Relaxed structures: Pnma BaH2(001) on Fm-3m K2SnCl6(111)

3 cells of BaH2(001) on 2 of K2SnCl6(111), with [100] along [10-1]; the film is strained by +3.6% and −2.3% in the plane and −0.3% along its normal. The learned potential PET-MAD placed the film on the substrate, for up to three pairs of terminations. DFT then relaxed up to 6 Å on each side of the interface, with the rest of the substrate held and the rest of the film rigid, and the same atoms of each slab alone.

The interface (30 Ba, 48 Cl, 60 H, 16 K and 8 Sn atoms), relaxed in r2SCAN+rVV10:
162
Lattice="6.9867 0 0 0 12.1014 0 0 0 53.76" pbc="T T F"
Cl 1.737 1.013 6.849
Cl 3.498 4.041 6.844
Cl 5.231 7.064 6.849
Cl 0.004 10.092 6.844
Cl 5.242 1 6.856
Cl 1.749 7.05 6.856
K 0 4.032 7.166
K 3.493 10.082 7.166
Sn 3.495 6.048 8.212
Sn 0.001 12.099 8.212
K 3.493 2.018 9.719
Cl 6.984 1.97 9.672
Cl 1.79 5.059 9.669
Cl 5.206 5.066 9.67
Cl 3.491 8.02 9.672
K 6.986 8.069 9.719
Cl 1.713 11.117 9.67
Cl 5.284 11.109 9.669
K 0 0 12.54
K 3.493 6.051 12.54
Cl 3.493 0.028 12.559
Cl 1.77 3.012 12.559
Cl 5.216 3.012 12.559
Cl 0 6.078 12.559
Cl 1.723 9.062 12.559
Cl 5.264 9.062 12.559
Sn 3.493 2.017 13.966
Sn 0 8.068 13.966
Cl 1.77 1.022 15.373
Cl 5.216 1.022 15.373
K 0 4.034 15.392
Cl 3.493 4.006 15.373
Cl 1.723 7.073 15.373
Cl 5.264 7.073 15.373
Cl 0 10.057 15.373
K 3.493 10.085 15.392
K 3.493 2.017 18.245
K 0 8.068 18.245
Cl 0 2.044 18.264
Cl 1.723 5.029 18.264
Cl 5.264 5.029 18.264
Cl 3.493 8.095 18.264
Cl 1.77 11.079 18.264
Cl 5.216 11.079 18.264
Sn 0 4.034 19.671
Sn 3.493 10.085 19.671
K 0 0 21.097
Cl 1.723 3.039 21.078
Cl 5.264 3.039 21.078
Cl 0 6.023 21.078
K 3.493 6.051 21.097
Cl 1.77 9.09 21.078
Cl 5.216 9.09 21.078
Cl 3.493 12.074 21.078
K 6.951 4.167 23.91
Cl 5.143 7.107 23.902
K 3.442 9.95 23.922
Cl 1.283 1.287 24.031
Cl 1.74 6.827 23.998
Cl 0.111 10.149 23.964
Cl 3.748 3.988 24.078
Cl 4.903 0.668 24.181
Sn 3.573 6.014 25.428
Sn 6.828 12.049 25.506
K 3.06 1.968 26.552
K 0.358 8.131 26.729
Cl 3.392 8.105 26.682
Cl 5.551 5.405 26.791
Cl 1.758 11.241 26.75
Cl 2.033 4.908 26.92
Cl 5.321 10.664 26.873
Cl 6.478 1.864 27.016
H 3.236 2.028 29.148
H 0.386 8.085 29.449
H 3.203 10.149 29.506
Ba 4.701 8.088 29.649
Ba 4.883 0.02 29.708
H 0.436 4.09 29.747
Ba 4.801 4.098 29.662
H 3.239 6.077 29.736
H 0.444 0.007 29.9
H 5.592 2.088 31.008
H 5.623 6.115 30.999
H 5.601 10.05 31.01
Ba 1.256 2.053 31.233
Ba 1.213 6.089 31.296
Ba 1.229 10.096 31.272
H 3.282 0.052 31.888
H 3.273 4.024 31.891
H 3.26 8.12 31.902
H 6.723 0.026 32.878
H 6.744 4.074 32.888
H 6.754 8.094 32.891
Ba 4.699 2.054 33.441
Ba 4.685 6.085 33.413
Ba 4.692 10.114 33.431
H 2.031 2.045 33.736
H 2.045 6.078 33.759
H 2.04 10.117 33.751
H 4.005 0.036 34.876
H 4.005 4.069 34.876
H 4.005 8.103 34.876
Ba 1.369 0.028 35.223
Ba 1.369 4.062 35.223
Ba 1.369 8.095 35.223
H 6.298 2.052 35.713
H 6.298 6.086 35.713
H 6.298 10.12 35.713
H 2.803 2.054 36.828
H 2.803 6.088 36.828
H 2.803 10.122 36.828
Ba 4.864 0.028 37.32
Ba 4.864 4.062 37.32
Ba 4.864 8.095 37.32
H 0.513 0.032 37.667
H 0.513 4.066 37.667
H 0.513 8.1 37.667
H 5.56 2.041 38.777
H 5.56 6.075 38.777
H 5.56 10.109 38.777
Ba 1.21 2.046 39.125
Ba 1.21 6.079 39.125
Ba 1.21 10.113 39.125
H 3.268 0.021 39.618
H 3.268 4.055 39.618
H 3.268 8.089 39.618
H 6.761 0.021 40.73
H 6.761 4.055 40.73
H 6.761 8.089 40.73
Ba 4.704 2.047 41.223
Ba 4.704 6.081 41.223
Ba 4.704 10.115 41.223
H 2.064 2.041 41.571
H 2.064 6.075 41.571
H 2.064 10.108 41.571
H 4.006 0.028 42.668
H 4.006 4.061 42.668
H 4.006 8.095 42.668
Ba 1.371 0.025 43.006
Ba 1.371 4.059 43.006
Ba 1.371 8.093 43.006
H 6.29 2.038 43.488
H 6.29 6.072 43.488
H 6.29 10.106 43.488
H 2.744 2.039 44.578
H 2.744 6.072 44.578
H 2.744 10.106 44.578
Ba 4.838 0.024 45.16
Ba 4.838 4.058 45.16
Ba 4.838 8.091 45.16
H 0.476 0.02 45.436
H 0.476 4.054 45.436
H 0.476 8.087 45.436
H 5.696 2.043 46.618
H 5.696 6.076 46.618
H 5.696 10.11 46.618
Ba 1.286 2.038 46.808
Ba 1.286 6.071 46.808
Ba 1.286 10.105 46.808
H 2.825 0.027 46.98
H 2.825 4.061 46.98
H 2.825 8.095 46.98

The strained slab of Pnma BaH2(001) alone (30 Ba and 60 H atoms), relaxed in r2SCAN+rVV10:
90
Lattice="6.9867 0 0 0 12.1014 0 0 0 30.72" pbc="T T F"
H 3.203 2.041 6.564
H 3.202 6.075 6.56
H 3.203 10.109 6.565
Ba 4.763 0.025 6.805
Ba 4.763 4.059 6.803
Ba 4.762 8.092 6.803
H 0.364 0.025 6.907
H 0.364 4.059 6.907
H 0.363 8.093 6.906
H 5.563 2.042 8.142
H 5.562 6.076 8.141
H 5.563 10.108 8.142
Ba 1.216 2.042 8.402
Ba 1.215 6.076 8.402
Ba 1.215 10.109 8.403
H 3.289 0.026 9.011
H 3.288 4.061 9.011
H 3.288 8.093 9.01
H 6.735 0.026 10.041
H 6.735 4.061 10.041
H 6.736 8.094 10.042
Ba 4.685 2.046 10.573
Ba 4.685 6.08 10.573
Ba 4.685 10.113 10.573
H 2.035 2.042 10.885
H 2.035 6.076 10.886
H 2.035 10.11 10.886
H 3.989 0.032 12.009
H 3.989 4.066 12.009
H 3.989 8.1 12.009
Ba 1.353 0.024 12.356
Ba 1.353 4.058 12.356
Ba 1.353 8.092 12.356
H 6.282 2.049 12.847
H 6.282 6.083 12.847
H 6.282 10.116 12.847
H 2.787 2.051 13.961
H 2.787 6.085 13.961
H 2.787 10.118 13.961
Ba 4.848 0.024 14.454
Ba 4.848 4.058 14.454
Ba 4.848 8.092 14.454
H 0.497 0.029 14.8
H 0.497 4.062 14.8
H 0.497 8.096 14.8
H 5.544 2.038 15.91
H 5.544 6.072 15.91
H 5.544 10.105 15.91
Ba 1.194 2.042 16.258
Ba 1.194 6.076 16.258
Ba 1.194 10.11 16.258
H 3.252 0.018 16.751
H 3.252 4.051 16.751
H 3.252 8.085 16.751
H 6.745 0.018 17.863
H 6.745 4.051 17.863
H 6.745 8.085 17.863
Ba 4.687 2.043 18.357
Ba 4.687 6.077 18.357
Ba 4.687 10.111 18.357
H 2.048 2.037 18.704
H 2.048 6.071 18.704
H 2.048 10.105 18.704
H 3.99 0.024 19.801
H 3.99 4.058 19.801
H 3.99 8.092 19.801
Ba 1.355 0.022 20.14
Ba 1.355 4.056 20.14
Ba 1.355 8.089 20.14
H 6.274 2.034 20.622
H 6.274 6.068 20.622
H 6.274 10.102 20.622
H 2.727 2.035 21.711
H 2.727 6.069 21.711
H 2.727 10.103 21.711
Ba 4.822 0.02 22.293
Ba 4.822 4.054 22.293
Ba 4.822 8.088 22.293
H 0.46 0.016 22.569
H 0.46 4.05 22.569
H 0.46 8.084 22.569
H 5.679 2.039 23.751
H 5.679 6.073 23.751
H 5.679 10.107 23.751
Ba 1.27 2.034 23.941
Ba 1.27 6.068 23.941
Ba 1.27 10.102 23.941
H 2.809 0.023 24.114
H 2.809 4.057 24.114
H 2.809 8.091 24.114
